Relaxed structures: Amm2 BaTiO3(100) on I4/m Ba2CaWO6(001)

2 cells of BaTiO3(100) on 1 of Ba2CaWO6(001), with [001] along [100]; the film is strained by +4.5% and +4.2% in the plane and −2.6% along its normal. The learned potential PET-MAD placed the film on the substrate, for up to three pairs of terminations. DFT then relaxed up to 6 Å on each side of the interface, with the rest of the substrate held and the rest of the film rigid, and the same atoms of each slab alone.

The interface (20 Ba, 5 Ca, 60 O, 10 Ti and 5 W atoms), relaxed in r2SCAN+rVV10:
100
Lattice="5.9248 0 0 0 5.9248 0 0 0 51.84" pbc="T T F"
Ca 2.965 2.96 6.803
O 1.341 1.306 6.973
O 4.62 1.337 6.983
O 1.31 4.583 6.989
O 4.59 4.616 6.99
W 0.003 0 7.191
O 0.006 0.006 8.997
Ba 2.967 0 8.968
Ba 0.004 2.962 8.965
O 2.962 2.955 9.155
O 4.269 1.552 11.12
O 1.556 1.654 11.118
W 2.962 2.96 11.091
O 4.37 4.267 11.11
O 1.655 4.366 11.114
Ca 0 5.922 11.197
O 2.962 2.962 13.04
Ba 2.962 0 13.214
Ba 0 2.962 13.214
O 0 0 13.388
W 0 0 15.309
O 1.396 1.32 15.309
O 4.605 1.396 15.309
Ca 2.962 2.962 15.309
O 1.32 4.529 15.309
O 4.529 4.605 15.309
O 0 0 17.23
Ba 2.962 0 17.404
Ba 0 2.962 17.404
O 2.962 2.962 17.579
Ca 0 0 19.5
O 1.566 1.643 19.5
O 4.282 1.566 19.5
W 2.962 2.962 19.5
O 4.359 4.282 19.5
O 1.643 4.359 19.5
O 2.961 2.961 21.418
Ba 2.967 0 21.595
Ba 0.002 2.965 21.593
O 5.917 -0.001 21.771
O 1.385 1.318 23.673
O 4.604 1.38 23.677
Ca 2.974 2.96 23.687
O 1.329 4.545 23.669
O 4.548 4.595 23.672
W 0.004 5.922 23.68
Ba 0.093 2.958 25.739
Ba 3.014 5.923 25.746
O 5.893 5.919 25.662
O 2.828 2.961 25.905
O 1.375 1.375 27.699
O 4.396 1.531 27.68
Ti 3.211 2.96 27.689
O 4.402 4.384 27.68
O 1.38 4.544 27.7
Ti 0.183 5.919 27.733
Ba 0.123 2.958 29.632
O 2.865 2.959 29.648
Ba 3.066 5.922 29.63
O 5.83 5.92 29.632
O 1.405 1.387 31.566
O 4.376 1.56 31.564
Ti 3.191 2.959 31.559
O 4.375 4.358 31.565
O 1.406 4.529 31.567
Ti 0.218 5.92 31.576
Ba 0.109 2.958 33.492
O 2.871 2.957 33.493
Ba 3.071 5.921 33.492
O 5.833 5.919 33.493
O 1.391 1.402 35.427
O 4.376 1.579 35.427
Ti 3.188 2.957 35.426
O 4.353 4.364 35.427
O 1.413 4.541 35.427
Ti 0.225 5.919 35.426
Ba 0.109 2.958 37.36
O 2.871 2.957 37.361
Ba 3.071 5.921 37.36
O 5.833 5.919 37.361
O 1.391 1.402 39.294
O 4.376 1.579 39.294
Ti 3.188 2.957 39.294
O 4.353 4.364 39.294
O 1.413 4.541 39.294
Ti 0.225 5.919 39.294
Ba 0.117 2.96 41.202
O 2.863 2.957 41.212
Ba 3.08 5.923 41.202
O 5.825 5.92 41.212
O 1.434 1.403 43.175
O 4.397 1.554 43.175
Ti 3.171 2.96 43.19
O 4.396 4.365 43.175
O 1.434 4.516 43.175
Ti 0.208 5.922 43.19
Ba 0.16 2.957 44.949
Ba 3.122 5.919 44.949
O 2.842 2.96 45.032
O 5.805 5.922 45.032

The strained slab of Amm2 BaTiO3(100) alone (10 Ba, 30 O and 10 Ti atoms), relaxed in r2SCAN+rVV10:
50
Lattice="5.9248 0 0 0 5.9248 0 0 0 30.72" pbc="T T F"
O 1.108 1.212 6.678
O 4.07 1.74 6.678
O 1.415 4.355 6.703
O 4.377 4.523 6.703
Ti 3.133 3.203 6.832
Ti 0.17 5.674 6.832
Ba 3.025 0.141 8.539
Ba 0.063 2.812 8.539
O 2.862 3.07 8.669
O 5.825 5.806 8.669
O 1.362 1.358 10.561
O 4.326 1.595 10.561
Ti 3.184 3.022 10.614
O 4.383 4.386 10.627
O 1.421 4.492 10.627
Ti 0.222 5.855 10.614
Ba 0.104 2.958 12.521
O 2.866 2.956 12.522
Ba 3.066 5.92 12.521
O 5.828 5.918 12.522
O 1.386 1.401 14.456
O 4.371 1.578 14.455
Ti 3.183 2.956 14.455
O 4.348 4.363 14.456
O 1.409 4.54 14.455
Ti 0.221 5.918 14.455
Ba 0.104 2.958 16.389
O 2.866 2.956 16.39
Ba 3.066 5.92 16.389
O 5.828 5.918 16.39
O 1.386 1.401 18.323
O 4.371 1.578 18.323
Ti 3.183 2.956 18.322
O 4.348 4.363 18.323
O 1.409 4.54 18.323
Ti 0.221 5.918 18.322
Ba 0.113 2.959 20.23
O 2.858 2.956 20.241
Ba 3.075 5.921 20.23
O 5.821 5.919 20.241
O 1.429 1.402 22.203
O 4.392 1.553 22.203
Ti 3.166 2.959 22.219
O 4.391 4.364 22.203
O 1.43 4.515 22.203
Ti 0.204 5.921 22.219
Ba 0.155 2.956 23.978
Ba 3.117 5.918 23.978
O 2.838 2.959 24.061
O 5.8 5.921 24.061

The interface (20 Ba, 5 Ca, 60 O, 10 Ti and 5 W atoms), relaxed in r2SCAN+rVV10:
100
Lattice="5.9248 0 0 0 5.9248 0 0 0 51.84" pbc="T T F"
O 0.256 5.586 6.662
O 2.94 3.073 7.013
Ba 5.882 3.109 6.952
Ba 2.755 5.876 6.963
Ca 5.881 0.01 8.889
O 4.087 1.411 8.866
O 1.399 1.8 8.881
W 2.94 2.955 8.928
O 4.487 4.112 8.994
O 1.785 4.493 9.048
O 2.957 2.867 10.858
Ba 2.966 0.006 11.082
Ba 0.012 2.97 11.075
O 5.916 0.013 11.219
W 0 0 13.139
O 1.396 1.32 13.139
O 4.605 1.396 13.139
Ca 2.962 2.962 13.139
O 1.32 4.529 13.139
O 4.529 4.605 13.139
O 0 0 15.06
Ba 2.962 0 15.234
Ba 0 2.962 15.234
O 2.962 2.962 15.408
Ca 0 0 17.33
O 1.566 1.643 17.33
O 4.282 1.566 17.33
W 2.962 2.962 17.33
O 4.359 4.282 17.33
O 1.643 4.359 17.33
O 2.962 2.962 19.251
Ba 2.962 0 19.425
Ba 0 2.962 19.425
O 0 0 19.599
O 1.458 1.255 21.522
O 4.67 1.457 21.52
Ca 2.963 2.962 21.52
O 1.258 4.468 21.52
O 4.469 4.668 21.517
W 0.001 5.923 21.52
O 5.92 5.922 23.438
Ba 2.969 0 23.62
Ba 0.005 2.959 23.62
O 2.963 2.963 23.792
O 4.275 1.562 25.692
O 1.569 1.653 25.691
W 2.971 2.959 25.702
O 4.372 4.258 25.7
O 1.668 4.363 25.698
Ca 0.016 5.921 25.71
O 2.933 2.955 27.684
Ba 0.054 2.959 27.772
Ba 3.06 5.919 27.764
O 5.797 5.922 27.928
O 1.447 1.419 29.705
O 4.348 1.585 29.721
O 4.34 4.338 29.719
O 1.44 4.489 29.703
Ti 0.255 5.92 29.715
Ti 3.149 2.957 29.752
Ba 0.112 2.959 31.654
O 2.874 2.956 31.656
Ba 3.091 5.921 31.655
O 5.83 5.917 31.668
O 1.399 1.4 33.589
O 4.383 1.577 33.588
Ti 3.195 2.955 33.588
O 4.361 4.362 33.589
O 1.421 4.539 33.588
Ti 0.233 5.917 33.588
Ba 0.117 2.957 35.522
O 2.878 2.955 35.523
Ba 3.079 5.919 35.522
O 5.841 5.917 35.523
O 1.399 1.4 37.456
O 4.383 1.577 37.456
Ti 3.195 2.955 37.455
O 4.361 4.362 37.456
O 1.421 4.539 37.456
Ti 0.233 5.917 37.455
Ba 0.117 2.957 39.389
O 2.878 2.955 39.391
Ba 3.079 5.919 39.389
O 5.841 5.917 39.391
O 1.406 1.389 41.315
O 4.369 1.563 41.314
Ti 3.203 2.957 41.299
O 4.369 4.351 41.315
O 1.407 4.525 41.314
Ti 0.241 5.92 41.299
O 2.876 2.957 43.243
O 5.838 5.92 43.243
Ba 0.102 2.956 43.362
Ba 3.064 5.918 43.362
Ti 3.172 2.957 45.076
Ti 0.21 5.919 45.076
O 1.336 1.376 45.182
O 4.297 1.574 45.182
O 4.298 4.338 45.182
O 1.335 4.536 45.182

The strained slab of Amm2 BaTiO3(100) alone (10 Ba, 30 O and 10 Ti atoms), relaxed in r2SCAN+rVV10:
50
Lattice="5.9248 0 0 0 5.9248 0 0 0 30.72" pbc="T T F"
O 2.862 2.957 6.688
O 5.824 5.919 6.688
Ba 0.162 2.955 6.773
Ba 3.124 5.918 6.773
O 1.441 1.4 8.55
O 4.405 1.551 8.55
Ti 3.179 2.956 8.531
O 4.404 4.363 8.55
O 1.442 4.514 8.55
Ti 0.217 5.919 8.531
Ba 0.123 2.957 10.534
O 2.877 2.954 10.509
Ba 3.085 5.92 10.534
O 5.839 5.917 10.509
O 1.4 1.399 12.432
O 4.385 1.576 12.431
Ti 3.197 2.954 12.431
O 4.363 4.362 12.432
O 1.423 4.539 12.431
Ti 0.235 5.916 12.431
Ba 0.118 2.956 14.365
O 2.88 2.954 14.366
Ba 3.081 5.918 14.365
O 5.843 5.916 14.366
O 1.4 1.399 16.299
O 4.385 1.576 16.299
Ti 3.197 2.954 16.298
O 4.363 4.362 16.299
O 1.423 4.539 16.299
Ti 0.235 5.916 16.298
Ba 0.118 2.956 18.232
O 2.88 2.954 18.233
Ba 3.081 5.918 18.232
O 5.843 5.916 18.233
Ti 3.205 2.957 20.142
Ti 0.242 5.919 20.142
O 1.408 1.388 20.158
O 4.371 1.562 20.157
O 4.37 4.35 20.158
O 1.409 4.525 20.157
O 2.877 2.956 22.086
O 5.84 5.919 22.086
Ba 0.104 2.955 22.205
Ba 3.066 5.917 22.205
Ti 3.174 2.956 23.919
Ti 0.212 5.918 23.919
O 1.338 1.375 24.025
O 4.299 1.573 24.025
O 4.3 4.338 24.025
O 1.337 4.535 24.025

The interface (20 Ba, 5 Ca, 60 O, 10 Ti and 5 W atoms), relaxed in r2SCAN+rVV10:
100
Lattice="5.9248 0 0 0 5.9248 0 0 0 51.84" pbc="T T F"
O 0.256 5.586 6.65
Ba 5.882 3.109 6.94
O 2.94 3.073 7.001
Ba 2.755 5.876 6.951
Ca 5.881 0.01 8.877
O 4.087 1.411 8.854
O 1.399 1.8 8.869
W 2.94 2.955 8.916
O 4.487 4.112 8.981
O 1.785 4.493 9.036
O 2.957 2.867 10.846
Ba 2.966 0.006 11.07
Ba 0.012 2.97 11.063
O 5.916 0.013 11.207
W 0 0 13.127
O 1.396 1.32 13.127
O 4.605 1.396 13.127
Ca 2.962 2.962 13.127
O 1.32 4.529 13.127
O 4.529 4.605 13.127
O 0 0 15.048
Ba 2.962 0 15.222
Ba 0 2.962 15.222
O 2.962 2.962 15.396
Ca 0 0 17.317
O 1.566 1.643 17.317
O 4.282 1.566 17.317
W 2.962 2.962 17.317
O 4.359 4.282 17.317
O 1.643 4.359 17.317
O 2.962 2.962 19.239
Ba 2.962 0 19.413
Ba 0 2.962 19.413
O 0 0 19.587
O 1.424 1.302 21.442
W 0.003 0.011 21.506
O 4.633 1.43 21.524
Ca 2.963 2.968 21.505
O 1.3 4.515 21.549
O 4.513 4.641 21.511
O 0.039 0.067 23.433
Ba 2.933 0.007 23.603
Ba -0.001 2.945 23.605
O 2.936 2.905 23.761
O 4.292 4.296 25.317
O 1.666 1.681 25.527
W 2.972 2.977 25.678
Ca 5.864 5.864 25.68
O 1.678 4.41 25.932
O 4.391 1.689 25.98
O 3.087 3.17 27.702
O 0.198 0.263 27.911
Ti 4.9 1.774 27.928
Ti 1.86 4.794 27.916
O 3.098 0.071 27.984
O 0.097 3.095 27.981
Ba 1.808 1.739 29.734
O 4.535 1.716 29.801
O 1.648 4.586 29.792
Ba 4.754 4.682 29.752
O 3.101 0.128 31.726
O 0.143 0.302 31.696
Ti 4.888 1.705 31.73
O 0.148 3.092 31.73
O 3.118 3.263 31.744
Ti 1.932 4.654 31.736
Ba 1.812 1.695 33.649
Ba 4.774 4.658 33.649
O 4.574 1.694 33.65
O 1.612 4.656 33.65
O 3.094 0.139 35.584
O 0.154 0.316 35.583
Ti 4.891 1.694 35.583
O 0.132 3.101 35.584
O 3.117 3.278 35.583
Ti 1.928 4.656 35.583
Ba 1.812 1.695 37.517
O 4.574 1.694 37.518
O 1.612 4.656 37.518
Ba 4.774 4.658 37.517
O 3.094 0.139 39.451
O 0.154 0.316 39.451
Ti 4.891 1.694 39.45
O 0.132 3.101 39.451
O 3.117 3.278 39.451
Ti 1.928 4.656 39.45
Ba 1.821 1.697 41.358
O 4.566 1.694 41.369
O 1.604 4.656 41.369
Ba 4.783 4.659 41.358
O 3.137 0.14 43.331
O 0.175 0.291 43.331
Ti 4.874 1.697 43.347
O 0.175 3.102 43.331
O 3.138 3.253 43.331
Ti 1.911 4.659 43.347
Ba 1.863 1.694 45.106
Ba 4.825 4.656 45.106
O 4.546 1.697 45.189
O 1.583 4.659 45.189
